Relaxed structures from a DFT study of an O vacancy in amorphous In-Ga oxide (In:Ga = 3:1)

They can include metastable forms and reference structures, such as a clean host or a free molecule. Learned potentials proposed many of the starting structures, and made any amorphous part.

A periodic cell (Ga18In54O107, charge +2), relaxed in HSE06:
179
Lattice="13.2457 0 0 0 13.2457 0 0 0 13.2457" pbc="T T T"
O 8.257 6.991 0.015
O 5.555 11.918 0.004
In 3.687 8.303 0.054
O 10.035 4.947 0.155
O 6.369 1.31 0.314
O 1.841 11.377 0.283
In 13.024 11.371 0.311
Ga 7.216 8.467 0.35
O 3.48 0.292 0.514
In 12.115 5.022 0.509
O 11.451 9.915 0.609
In 12.923 1.741 0.775
O 6.41 3.962 0.774
In 8.123 5.223 1.047
O 3.498 6.242 0.985
O 11.886 13.146 1.049
In 9.706 0.442 1.2
O 8.894 2.474 1.412
O 0.969 5.251 1.511
O 3.812 3.159 1.629
In 12.245 8.079 1.723
In 9.402 10.119 1.698
In 5.26 13.146 1.68
Ga 7.044 2.4 1.801
O 8.579 12.079 1.765
O 12.165 3.36 1.959
In 4.89 5.008 2.028
O 1.012 8.453 1.96
O 4.014 8.836 2.008
O 7.449 9.108 2.041
In 2.11 12.55 1.958
O 1.115 1.132 2.171
O 6.652 6.16 2.402
O 11.847 6.049 2.493
O 0.256 11.472 2.523
In 2.116 6.824 2.606
O 10.353 8.334 2.72
O 6.666 0.914 3.014
O 9.259 4.898 2.999
O 5.652 11.585 3.035
In 2.741 2.197 3.059
Ga 13.21 4.546 3.131
Ga 4.488 10.173 3.105
O 3.646 0.377 3.224
O 10.393 0.902 3.168
In 10.359 3.009 3.2
In 11.928 12.676 3.198
O 10.635 11.011 3.35
O 6.437 3.548 3.358
Ga 10.262 6.479 3.447
O 2.881 11.107 3.476
In 7.623 12.114 3.61
O 3.663 5.792 3.683
In 1.083 9.867 3.654
In 7.024 8.425 3.906
O 1.331 3.316 3.959
O 12.608 8.663 4.123
In 7.423 5.279 4.157
O 0.901 5.851 4.187
Ga 10.966 9.451 4.214
O 12.148 3.616 4.43
O 8.646 7.134 4.362
O 7.9 10.238 4.534
In 5.703 2.037 4.602
O 5.119 9.303 4.677
O 2.157 8.414 4.765
O 12.416 0.368 4.997
In 3.245 12.548 5.033
O 3.825 2.858 5.08
In 2.537 4.592 5.146
In 3.996 7.435 5.102
O 11.044 6.297 5.229
O 6.042 6.845 5.179
O 9.725 2.83 5.277
In 0.307 2.138 5.433
In 13.146 7.054 5.503
O 8.487 12.78 5.53
O 0.856 10.923 5.596
O 4.928 0.367 5.782
O 1.847 0.637 5.94
O 10.277 9.278 5.872
In 10.367 0.864 5.972
In 11.327 4.26 6.147
O 7.939 5.217 6.207
O 6.845 2.193 6.3
In 9.518 7.354 6.282
In 8.738 10.706 6.347
O 2.935 6.112 6.383
In 0.018 12.472 6.633
In 6.8 0.138 6.73
In 1.954 9.492 6.705
O 3.387 11.204 6.651
O 1.681 3.307 6.815
In 5.142 10.053 6.794
O 12.027 2.207 6.924
Ga 6.747 6.497 6.866
In 3.364 1.893 6.993
In 8.454 3.304 6.988
O 0.268 8.344 7.041
O 11.143 12.351 6.965
O 12.931 5.429 7.089
O 3.869 8.451 7.104
O 6.763 11.193 7.231
O 7.75 7.967 7.347
O 9.344 1.532 7.794
O 10.242 4.326 7.884
O 5.487 5.815 7.977
Ga 0.902 4.37 8.139
O 10.409 7.452 8.188
In 3.536 6.631 8.253
O 9.348 10.391 8.304
In 12.09 8.665 8.446
O 3.788 0.585 8.539
O 0.874 12.543 8.549
Ga 10.659 11.639 8.601
O 4.629 2.936 8.686
In 2.986 11.962 8.656
O 6.706 0.226 8.759
In 11.164 2.382 8.849
O 7.584 3.92 8.849
Ga 5.837 4.282 8.913
In 11.498 5.714 8.965
O 4.675 10.547 9.006
O 2.292 5.188 9.092
O 2.066 9.857 9.083
O 12.098 10.572 9.076
O 12.695 3.999 9.3
In 8.721 8.45 9.289
In 6.461 11.49 9.543
O 12.783 7.191 9.705
O 10.194 13.038 9.678
In 8.452 1.014 9.768
Ga 5.095 1.15 9.801
O 1.625 2.55 9.842
O 4.28 7.634 9.927
Ga 3.65 9.352 10.038
O 7.849 6.631 10.146
Ga 8.634 4.627 10.188
O 9.611 2.747 10.278
In 3.28 3.757 10.294
O 7.517 9.848 10.329
In 0.564 10.918 10.255
In 0.964 0.644 10.424
O 12.237 1.381 10.372
O 10.263 5.388 10.593
O 5.343 4.809 10.677
O 2.25 12.239 10.698
O 5.047 12.748 10.8
O 6.737 1.604 10.86
In 5.97 6.856 10.924
O 10.189 8.506 10.963
In 0.143 3.358 11.193
O 7.745 12.411 11.192
Ga 11.139 13.158 11.29
O 4.324 2.199 11.362
In 0.184 7.395 11.615
O 13.042 9.53 11.648
Ga 8.553 10.803 11.582
O 10.344 11.276 11.632
O 12.823 12.352 11.61
O 3.611 9.804 11.795
O 8.007 4.144 11.885
Ga 11.201 9.682 11.955
In 6.152 3.192 12.074
O 0.288 5.256 12.123
In 9.913 6.757 12.095
Ga 6.359 13.226 12.146
O 2.774 4.139 12.281
In 3.594 11.854 12.316
O 9.984 0.879 12.436
O 1.097 1.747 12.445
In 9.826 3.027 12.387
O 2.06 7.283 12.398
O 11.915 3.085 12.653
O 5.709 7.91 12.679
In 3.062 2.218 13.092
Ga 2.019 5.543 13.145
O 11.829 7.183 13.06
O 8.482 9.752 13.056

A periodic cell (Ga18In54O107, charge +2), relaxed in r2SCAN:
179
Lattice="13.2457 0 0 0 13.2457 0 0 0 13.2457" pbc="T T T"
In 12.584 11.562 0.01
Ga 2.113 4.984 0.111
In 3.414 8.285 0.114
O 10.056 5.031 0.183
O 5.64 11.946 0.215
O 8.332 9.689 0.278
O 6.248 1.358 0.461
In 12.597 1.81 0.539
O 3.196 13.195 0.498
Ga 7.005 8.391 0.554
In 12.175 5.117 0.683
O 11.219 10.103 0.653
In 9.478 0.301 0.773
O 3.543 3.544 0.851
O 3.27 6.255 0.879
O 6.471 3.872 1.033
In 8.109 5.215 1.146
O 11.707 13.161 1.226
O 1.293 1.671 1.416
O 1.052 8.13 1.417
O 0.827 11.321 1.4
O 8.949 2.225 1.543
O 1.079 4.689 1.727
In 12.133 8.326 1.688
In 5.019 13.221 1.755
O 3.518 9.452 1.878
Ga 7.136 2.346 2.023
O 11.991 3.312 2.029
In 4.838 5.081 2.06
In 9.504 10.206 2.102
O 8.7 12.136 2.064
O 6.468 9.069 2.203
In 1.672 12.979 2.3
O 6.627 6.126 2.444
O 11.95 6.301 2.37
O 10.139 8.263 2.413
In 2.872 2.578 2.564
In 1.759 6.559 2.596
In 1.549 9.758 2.686
Ga 4.966 10.017 2.815
O 9.365 5.034 2.938
O 3.436 0.62 3.137
O 6.443 0.952 3.085
In 10.186 2.994 3.225
Ga 0.141 4.047 3.278
O 5.377 11.728 3.256
In 11.766 12.794 3.334
Ga 10.332 6.645 3.353
O 4.409 3.556 3.6
O 3.53 6.008 3.606
O 12.884 9.131 3.607
O 10.805 11.033 3.627
O 7.255 3.339 3.721
In 7.412 12.301 3.697
O 0.286 0.406 3.794
O 10.369 0.967 3.799
O 2.225 11.355 3.906
O 1.634 3.111 4.07
In 7.069 8.491 4.118
In 7.556 5.339 4.234
O 0.768 5.639 4.216
O 8.673 7.245 4.34
O 8.068 10.339 4.464
O 12.364 3.282 4.631
O 2.122 8.434 4.557
O 5.095 9.327 4.613
In 5.681 2.339 4.751
Ga 11.758 9.986 4.813
In 4.019 7.488 5.011
In 3.402 12.729 5.012
O 11.06 6.471 5.112
O 6.068 6.734 5.069
In 2.902 4.408 5.204
O 9.832 3.232 5.321
In 0.508 1.793 5.426
O 8.168 13.045 5.494
O 5.069 0.501 5.625
O 12.958 11.206 5.649
In 0.716 7.012 5.733
In 1.522 10.177 5.698
In 10.016 0.933 5.842
In 11.525 4.626 5.89
O 10.609 9.31 6.127
O 2.125 0.675 6.17
O 2.699 6.229 6.331
In 9.491 7.386 6.274
O 4.307 3.298 6.369
O 8.052 5.526 6.373
In 8.917 10.877 6.386
O 3.241 11.072 6.538
O 6.824 2.502 6.611
O 10.472 12.265 6.637
In 6.654 0.185 6.837
O 12.163 1.243 6.816
O 1.527 3.353 6.772
O 0.321 8.73 6.761
In 5.104 9.977 6.825
Ga 6.53 6.715 6.903
In 8.652 3.622 7.02
O 4.78 7.946 7.002
O 13.027 5.682 7.128
O 6.756 11.222 7.148
O 7.681 8.117 7.334
In 12.418 12.363 7.312
In 3.065 1.921 7.586
O 9.404 1.726 7.697
Ga 5.766 3.626 7.715
O 10.61 4.321 7.759
O 5.545 5.465 7.869
Ga 0.997 4.553 8.054
In 11.949 8.75 8.059
In 3.726 6.54 8.198
O 10.304 7.413 8.204
In 11.34 2.438 8.484
O 9.098 10.34 8.49
O 0.844 12.358 8.585
O 3.907 0.264 8.675
In 2.974 11.634 8.685
O 6.811 0.199 8.859
O 7.586 3.688 8.901
O 4.682 10.409 8.889
O 11.912 10.69 8.905
O 4.818 2.678 8.963
O 2.466 5.125 9.042
In 11.452 5.813 9.077
O 12.849 4.164 9.281
In 8.508 8.455 9.34
O 1.977 9.767 9.33
In 6.443 11.352 9.402
O 1.96 2.379 9.478
In 8.386 1.425 9.586
Ga 10.227 11.249 9.598
O 12.655 7.433 9.675
O 10.001 13.052 9.763
O 12.493 1.462 9.905
O 4.355 7.61 9.868
Ga 5.164 0.998 9.957
In 1.156 0.557 10.181
O 10.071 2.421 10.244
Ga 8.134 4.885 10.179
O 7.519 6.66 10.155
In 0.415 10.879 10.227
In 3.536 3.747 10.312
O 9.991 5.271 10.542
Ga 3.184 8.934 10.452
O 7.437 10.055 10.655
O 2.256 12.137 10.826
Ga 11.216 0.556 10.945
O 9.903 8.352 10.93
O 5.405 12.574 10.923
In 0.333 3.311 10.996
O 6.842 1.508 11.061
In 5.704 6.737 11.198
O 5.121 4.754 11.309
O 10.185 10.881 11.442
O 12.551 12.458 11.38
O 4.261 1.964 11.468
In 0.233 7.54 11.608
O 2.259 7.782 11.649
O 12.913 9.694 11.779
O 2.154 3.853 11.899
O 7.961 4.075 11.861
O 3.764 9.852 11.946
O 0.8 1.484 12.083
In 10.015 3.394 12.063
In 9.733 6.701 12.126
Ga 11.051 9.322 12.085
Ga 8.401 10.785 12.063
In 3.861 11.837 12.248
In 6.068 3.1 12.303
Ga 6.555 0 12.385
O 8.293 12.612 12.429
O 12.138 3.504 12.489
O 10.649 1.308 12.572
O 0.488 5.761 12.65
In 2.704 1.856 12.895
O 11.601 7.588 12.856
O 5.474 7.847 12.919
O 7.99 6.925 13.229

A periodic cell (Ga18In54O107, charge +2), relaxed in HSE06:
179
Lattice="13.2457 0 0 0 13.2457 0 0 0 13.2457" pbc="T T T"
O 8.037 6.934 0.034
In 12.593 11.564 0.021
Ga 2.087 5 0.122
In 3.447 8.28 0.115
O 10.051 5.013 0.165
O 5.622 11.957 0.187
O 8.319 9.71 0.278
O 6.255 1.352 0.446
In 12.6 1.818 0.548
O 3.207 13.214 0.487
Ga 7.019 8.386 0.556
O 11.236 10.108 0.644
In 12.161 5.102 0.696
In 9.463 0.311 0.76
O 3.514 3.538 0.889
O 3.264 6.254 0.883
O 6.478 3.853 1.008
In 8.097 5.201 1.143
O 11.716 13.177 1.217
O 1.288 1.66 1.425
O 0.85 11.331 1.385
O 1.04 8.123 1.454
O 8.945 2.202 1.574
O 1.054 4.712 1.731
In 12.136 8.32 1.702
In 5.023 13.212 1.741
O 3.521 9.432 1.881
Ga 7.129 2.341 2.02
O 11.986 3.312 2.05
In 4.819 5.042 2.066
In 9.547 10.229 2.07
O 8.73 12.143 2.071
O 6.463 9.021 2.212
O 11.9 6.307 2.345
In 1.667 12.978 2.305
O 6.597 6.069 2.433
O 10.161 8.306 2.452
In 2.861 2.551 2.586
In 1.772 6.561 2.607
In 1.554 9.765 2.678
Ga 4.976 9.998 2.809
O 9.342 5.035 2.925
O 3.429 0.595 3.132
O 6.437 0.944 3.07
In 10.173 2.997 3.231
O 5.428 11.705 3.191
Ga 0.142 4.07 3.295
Ga 10.306 6.651 3.347
In 11.762 12.829 3.319
O 4.403 3.525 3.612
O 3.529 5.991 3.616
O 12.898 9.172 3.594
O 10.829 11.063 3.613
O 7.234 3.341 3.717
In 7.423 12.3 3.689
O 0.291 0.394 3.81
O 10.391 0.988 3.829
O 2.226 11.348 3.912
O 1.64 3.139 4.078
In 7.079 8.521 4.138
In 7.543 5.343 4.218
O 0.729 5.684 4.197
O 8.657 7.251 4.334
O 8.055 10.356 4.502
O 2.137 8.424 4.574
O 5.093 9.331 4.611
O 12.389 3.298 4.657
In 5.691 2.319 4.752
Ga 11.761 10.004 4.799
In 4.034 7.485 5.005
In 3.364 12.743 5.03
O 11.02 6.442 5.104
O 6.078 6.758 5.063
In 2.939 4.385 5.215
O 9.842 3.234 5.319
In 0.505 1.805 5.431
O 8.162 13.049 5.488
O 5.079 0.466 5.593
In 1.52 10.155 5.691
O 12.968 11.181 5.683
In 0.764 6.988 5.76
In 10.012 0.922 5.853
In 11.524 4.63 5.896
O 10.611 9.311 6.098
O 2.124 0.706 6.172
O 8.047 5.503 6.34
O 2.731 6.205 6.322
In 9.504 7.395 6.261
O 4.316 3.271 6.375
In 8.929 10.873 6.393
O 3.215 11.077 6.543
O 6.825 2.489 6.61
O 10.471 12.266 6.649
In 6.644 0.16 6.823
O 12.168 1.234 6.827
O 1.54 3.352 6.786
O 0.341 8.701 6.771
In 5.077 9.988 6.828
Ga 6.553 6.697 6.887
In 8.657 3.615 7.005
O 4.777 7.956 6.995
O 13.044 5.666 7.127
O 6.743 11.209 7.157
O 7.711 8.074 7.348
In 12.42 12.359 7.308
In 3.056 1.935 7.602
O 9.408 1.727 7.694
Ga 5.777 3.616 7.718
O 10.63 4.301 7.76
O 5.549 5.461 7.843
Ga 1.006 4.545 8.07
In 11.977 8.739 8.062
In 3.748 6.535 8.186
O 10.343 7.408 8.179
In 11.335 2.423 8.489
O 9.128 10.312 8.473
O 0.825 12.375 8.603
O 3.887 0.278 8.677
In 2.956 11.649 8.694
O 6.809 0.197 8.838
O 7.592 3.712 8.875
O 4.662 10.438 8.875
O 11.919 10.676 8.904
O 4.815 2.69 8.97
O 2.492 5.123 9.03
In 11.458 5.805 9.073
O 12.865 4.175 9.304
In 8.522 8.45 9.336
O 1.966 9.791 9.358
In 6.414 11.366 9.396
O 1.959 2.386 9.493
In 8.386 1.408 9.571
Ga 10.23 11.24 9.587
O 12.648 7.421 9.689
O 10.005 13.042 9.77
O 12.482 1.469 9.922
O 4.314 7.606 9.874
Ga 5.152 1.011 9.953
In 1.147 0.575 10.188
O 10.054 2.416 10.233
Ga 8.136 4.893 10.168
O 7.509 6.664 10.161
In 0.404 10.899 10.235
In 3.535 3.754 10.324
O 9.989 5.285 10.533
Ga 3.153 8.934 10.473
O 7.449 10.091 10.621
O 2.247 12.16 10.826
O 9.882 8.345 10.942
O 5.39 12.589 10.91
Ga 11.213 0.55 10.954
O 6.839 1.505 11.036
In 0.338 3.32 11.014
In 5.685 6.735 11.172
O 5.128 4.755 11.302
O 10.178 10.868 11.428
O 12.546 12.459 11.403
O 4.263 1.986 11.476
In 0.221 7.539 11.616
O 2.239 7.8 11.685
O 7.97 4.064 11.835
O 12.909 9.696 11.765
O 2.155 3.872 11.911
In 10.023 3.398 12.035
O 3.75 9.86 11.955
O 0.812 1.503 12.088
In 9.742 6.697 12.134
Ga 11.055 9.323 12.073
Ga 8.397 10.788 12.051
In 3.851 11.847 12.238
In 6.087 3.096 12.281
Ga 6.546 0.003 12.372
O 8.283 12.61 12.436
O 12.138 3.492 12.5
O 10.632 1.313 12.569
O 0.459 5.762 12.654
In 2.709 1.87 12.905
O 11.592 7.604 12.854
O 5.499 7.846 12.89

A periodic cell (Ga18In54O107, charge +2), relaxed in r2SCAN:
179
Lattice="13.2457 0 0 0 13.2457 0 0 0 13.2457" pbc="T T T"
O 8.385 9.716 0.035
O 10.033 4.958 0.121
In 3.557 8.314 0.068
O 1.704 11.531 0.145
In 12.872 11.465 0.201
O 3.766 0.018 0.405
O 6.978 0.386 0.496
In 12.811 1.718 0.605
In 12.107 4.984 0.564
Ga 7.156 8.381 0.557
O 11.347 10.073 0.644
O 3.437 6.175 0.881
In 9.411 0.352 1.001
O 3.893 3.132 1.034
O 6.595 3.563 1.016
In 8.107 5.13 1.061
O 11.705 13.238 1.115
O 1.032 5.046 1.446
O 1.427 1.328 1.482
O 9.073 2.329 1.678
In 12.159 8.185 1.698
In 5.303 0.092 1.792
O 0.988 8.395 1.761
In 2.097 12.577 1.903
O 12.194 3.272 1.967
O 3.734 9.019 2
In 9.422 10.014 2.011
In 4.775 4.917 2.053
O 8.808 12.014 2.116
O 10.166 8.072 2.226
O 7.329 9.068 2.234
O 6.575 5.948 2.346
Ga 7.354 2.472 2.353
O 11.943 6.054 2.395
O 0.261 11.503 2.378
In 2.027 6.747 2.51
In 2.839 2.401 2.66
O 5.684 11.565 2.799
O 9.323 4.963 2.942
O 3.528 0.494 3.12
Ga 0.098 4.404 3.126
Ga 4.423 10.268 3.097
O 6.605 0.983 3.163
In 11.87 12.645 3.246
In 10.439 2.981 3.253
Ga 10.295 6.558 3.303
In 1.134 9.837 3.392
O 2.828 11.229 3.538
O 3.65 6.05 3.615
O 10.858 10.851 3.615
O 10.461 0.894 3.693
O 4.288 3.514 3.706
In 7.515 12.196 3.752
O 1.5 3.236 3.925
O 7.115 3.415 3.93
O 12.603 8.633 3.972
O 0.942 5.782 4.104
In 7.507 5.427 4.179
In 7.018 8.607 4.181
O 8.66 7.27 4.315
O 12.281 3.547 4.477
O 13.209 0.174 4.651
O 5.06 9.447 4.682
O 8.025 10.355 4.726
O 2.05 8.529 4.758
In 5.547 2.314 4.864
Ga 11.745 9.974 4.963
In 3.206 12.803 5.041
In 2.85 4.489 5.143
O 11.065 6.422 5.088
In 3.922 7.536 5.071
O 6.017 6.911 5.189
O 9.797 3.077 5.318
In 0.418 2.077 5.411
In 0.05 7.082 5.389
O 5.104 0.32 5.501
O 0.142 10.728 5.64
O 8.232 12.984 5.589
In 10.13 0.88 5.795
In 11.338 4.522 5.974
O 2.081 0.852 6.186
In 9.492 7.425 6.214
O 8.08 5.417 6.282
O 2.761 6.185 6.308
O 10.606 9.288 6.271
O 4.268 3.343 6.412
O 10.811 12.179 6.355
In 9.034 10.973 6.456
O 3.183 11.226 6.527
In 12.877 12.585 6.631
O 6.7 2.417 6.676
O 1.485 3.47 6.728
In 1.799 9.553 6.67
In 5.061 10.141 6.8
In 6.625 0.188 6.867
O 12.112 1.507 6.859
Ga 6.705 6.537 6.907
In 8.561 3.441 7.003
O 12.848 5.615 7.05
O 0.25 8.281 7.041
O 3.827 8.497 7.064
O 7.622 8.087 7.267
O 6.694 11.261 7.299
In 2.985 2.104 7.641
O 9.303 1.545 7.671
Ga 5.721 3.702 7.768
O 10.44 4.231 7.809
O 5.45 5.592 7.815
Ga 0.894 4.648 8.017
In 3.607 6.61 8.15
O 10.192 7.326 8.191
In 11.838 8.687 8.159
O 0.739 12.529 8.431
O 9.09 10.414 8.512
In 2.875 11.956 8.531
O 3.95 0.44 8.595
In 11.209 2.346 8.604
O 7.429 3.851 8.762
O 6.671 0.235 8.917
O 11.96 10.58 8.938
O 4.736 2.837 9.034
In 11.398 5.709 9.043
O 1.981 9.869 9.017
O 4.583 10.598 8.986
O 2.336 5.226 9.063
In 8.501 8.339 9.232
O 12.809 4.102 9.261
O 1.907 2.452 9.519
In 6.492 11.346 9.518
Ga 10.351 11.277 9.51
In 8.441 1.13 9.637
O 10.195 13.091 9.649
O 12.533 7.344 9.669
O 4.275 7.64 9.861
Ga 5.1 1.099 9.962
O 7.544 6.576 10.04
Ga 3.58 9.332 9.959
O 9.694 2.69 10.101
Ga 8.211 4.803 10.113
In 0.4 10.922 10.142
In 0.934 0.69 10.15
O 12.278 1.554 10.207
In 3.471 3.917 10.35
O 7.211 9.546 10.416
O 9.995 5.316 10.551
O 2.125 12.241 10.553
O 9.812 8.479 11.005
Ga 11.194 0.308 11.149
O 6.826 1.571 11.063
In 0.281 3.49 11.12
In 5.819 6.88 11.138
O 7.791 12.067 11.129
O 5.132 12.625 11.099
O 5.087 4.929 11.333
O 10.234 10.938 11.362
O 4.319 2.122 11.473
In 0.148 7.498 11.515
O 12.624 12.422 11.501
Ga 8.443 10.349 11.602
O 12.984 9.624 11.655
O 3.542 9.799 11.74
O 7.92 4.133 11.855
O 2.23 3.985 12.036
Ga 6.674 13.204 12.03
O 0.95 1.595 12.112
In 9.884 3.217 12.082
O 0.074 5.453 12.136
In 9.768 6.715 12.103
Ga 11.129 9.402 12.085
In 3.385 11.825 12.142
In 6.05 3.241 12.214
O 2.056 7.254 12.257
O 9.965 1.024 12.355
O 11.96 3.152 12.542
O 11.629 7.576 12.848
O 5.599 8.06 12.835
In 2.827 1.965 12.923
Ga 1.961 5.515 13.04
O 7.98 6.851 13.149

A periodic cell (Ga18In54O107, charge +2), relaxed in HSE06:
179
Lattice="13.2457 0 0 0 13.2457 0 0 0 13.2457" pbc="T T T"
O 8.359 9.724 0.024
O 10.032 4.93 0.101
In 3.56 8.311 0.064
O 1.679 11.566 0.145
In 12.857 11.486 0.218
O 3.765 0.018 0.409
O 6.967 0.35 0.488
In 12.825 1.723 0.61
In 12.094 4.968 0.586
Ga 7.16 8.37 0.551
O 11.349 10.08 0.625
O 3.412 6.186 0.891
In 9.429 0.351 1.008
O 6.632 3.524 0.975
O 11.73 0.007 1.146
O 3.859 3.164 1.065
In 8.105 5.106 1.057
O 1.435 1.337 1.486
O 1.022 5.025 1.46
O 9.08 2.291 1.731
In 12.149 8.185 1.682
In 5.31 0.068 1.786
O 0.975 8.36 1.755
In 2.1 12.585 1.901
O 12.192 3.268 1.982
O 3.707 9.105 1.95
In 9.42 10.024 1.991
In 4.739 4.927 2.072
O 8.827 12.018 2.122
O 7.335 9.047 2.232
Ga 7.345 2.458 2.348
O 6.558 5.89 2.339
O 10.186 8.124 2.279
O 11.912 6.084 2.363
O 0.281 11.498 2.392
In 1.987 6.711 2.513
In 2.848 2.389 2.682
O 5.701 11.566 2.812
O 9.319 4.967 2.928
O 3.528 0.487 3.115
Ga 0.118 4.359 3.142
Ga 4.428 10.28 3.1
O 6.596 0.971 3.151
In 10.444 2.962 3.272
Ga 10.284 6.565 3.296
In 1.182 9.812 3.331
In 11.898 12.648 3.275
O 2.837 11.245 3.542
O 3.623 6.057 3.608
O 10.883 10.87 3.635
O 10.501 0.893 3.734
O 4.281 3.515 3.73
In 7.527 12.198 3.75
O 1.514 3.226 3.944
O 7.102 3.41 3.916
O 12.647 8.644 3.971
O 0.907 5.777 4.103
In 7.512 5.416 4.162
In 7.032 8.616 4.182
O 8.656 7.26 4.323
O 12.29 3.528 4.493
O 13.213 0.168 4.693
O 2.078 8.557 4.741
O 5.066 9.446 4.673
O 8.026 10.361 4.732
In 5.556 2.326 4.879
Ga 11.779 9.968 4.955
In 3.215 12.814 5.042
O 11.061 6.411 5.084
In 3.924 7.539 5.059
In 2.863 4.473 5.163
O 6.021 6.929 5.174
O 9.804 3.083 5.322
In 0.426 2.068 5.437
In 0.018 7.073 5.38
O 5.101 0.345 5.51
O 8.229 12.976 5.588
O 0.124 10.733 5.708
In 10.129 0.883 5.81
In 11.345 4.516 5.973
O 2.115 0.879 6.17
In 9.51 7.438 6.208
O 8.064 5.388 6.25
O 2.804 6.178 6.289
O 10.627 9.283 6.251
O 4.278 3.341 6.428
In 9.073 10.966 6.431
O 10.797 12.206 6.402
O 3.163 11.239 6.533
In 1.784 9.56 6.641
O 6.708 2.42 6.683
O 1.494 3.469 6.738
In 12.856 12.582 6.657
In 5.02 10.153 6.795
In 6.625 0.177 6.857
O 12.114 1.513 6.875
Ga 6.716 6.523 6.878
In 8.568 3.443 7.003
O 12.851 5.596 7.048
O 0.261 8.263 7.023
O 3.81 8.505 7.052
O 7.662 8.042 7.27
O 6.641 11.262 7.298
In 2.997 2.105 7.642
O 9.305 1.555 7.671
Ga 5.73 3.704 7.777
O 10.459 4.22 7.806
O 5.459 5.6 7.806
Ga 0.898 4.64 8.03
In 3.617 6.613 8.132
O 10.223 7.332 8.176
In 11.873 8.675 8.164
O 0.731 12.553 8.441
O 9.096 10.406 8.473
In 2.853 11.958 8.54
O 3.917 0.443 8.619
In 11.211 2.34 8.606
O 7.445 3.882 8.75
O 6.667 0.233 8.902
O 11.955 10.563 8.945
O 4.747 2.836 9.043
O 2.36 5.224 9.041
In 11.399 5.705 9.036
O 1.962 9.893 9.026
O 4.558 10.607 8.995
In 8.517 8.339 9.226
O 12.822 4.116 9.289
O 1.918 2.461 9.511
In 6.468 11.347 9.501
Ga 10.34 11.267 9.491
In 8.434 1.12 9.62
O 12.547 7.321 9.667
O 10.173 13.076 9.664
O 4.246 7.654 9.847
Ga 5.088 1.099 9.966
Ga 3.552 9.347 9.964
In 0.948 0.715 10.149
O 9.715 2.641 10.104
Ga 8.194 4.839 10.108
O 7.53 6.602 10.062
O 12.286 1.539 10.198
In 0.38 10.942 10.151
In 3.469 3.917 10.345
O 7.222 9.56 10.378
O 9.985 5.321 10.531
O 2.099 12.252 10.562
O 6.822 1.563 11.049
O 9.814 8.45 10.996
Ga 11.188 0.315 11.141
In 0.283 3.507 11.143
In 5.777 6.882 11.104
O 7.753 12.059 11.116
O 5.105 12.644 11.103
O 5.091 4.928 11.307
O 10.204 10.91 11.336
O 4.325 2.142 11.489
In 0.137 7.496 11.519
O 12.592 12.412 11.522
O 12.97 9.608 11.624
Ga 8.417 10.357 11.592
O 3.545 9.81 11.748
O 7.931 4.127 11.825
O 2.229 4.008 12.025
Ga 6.655 13.204 12.021
O 0.967 1.617 12.115
In 9.897 3.216 12.055
In 9.774 6.702 12.101
Ga 11.124 9.401 12.065
In 3.361 11.832 12.144
In 6.069 3.25 12.18
O 0.065 5.46 12.173
O 2.041 7.262 12.264
O 9.991 1.031 12.381
O 11.97 3.145 12.552
O 11.616 7.587 12.843
O 5.603 8.019 12.828
In 2.838 1.99 12.935
Ga 1.946 5.525 13.045
O 8.036 6.851 13.206
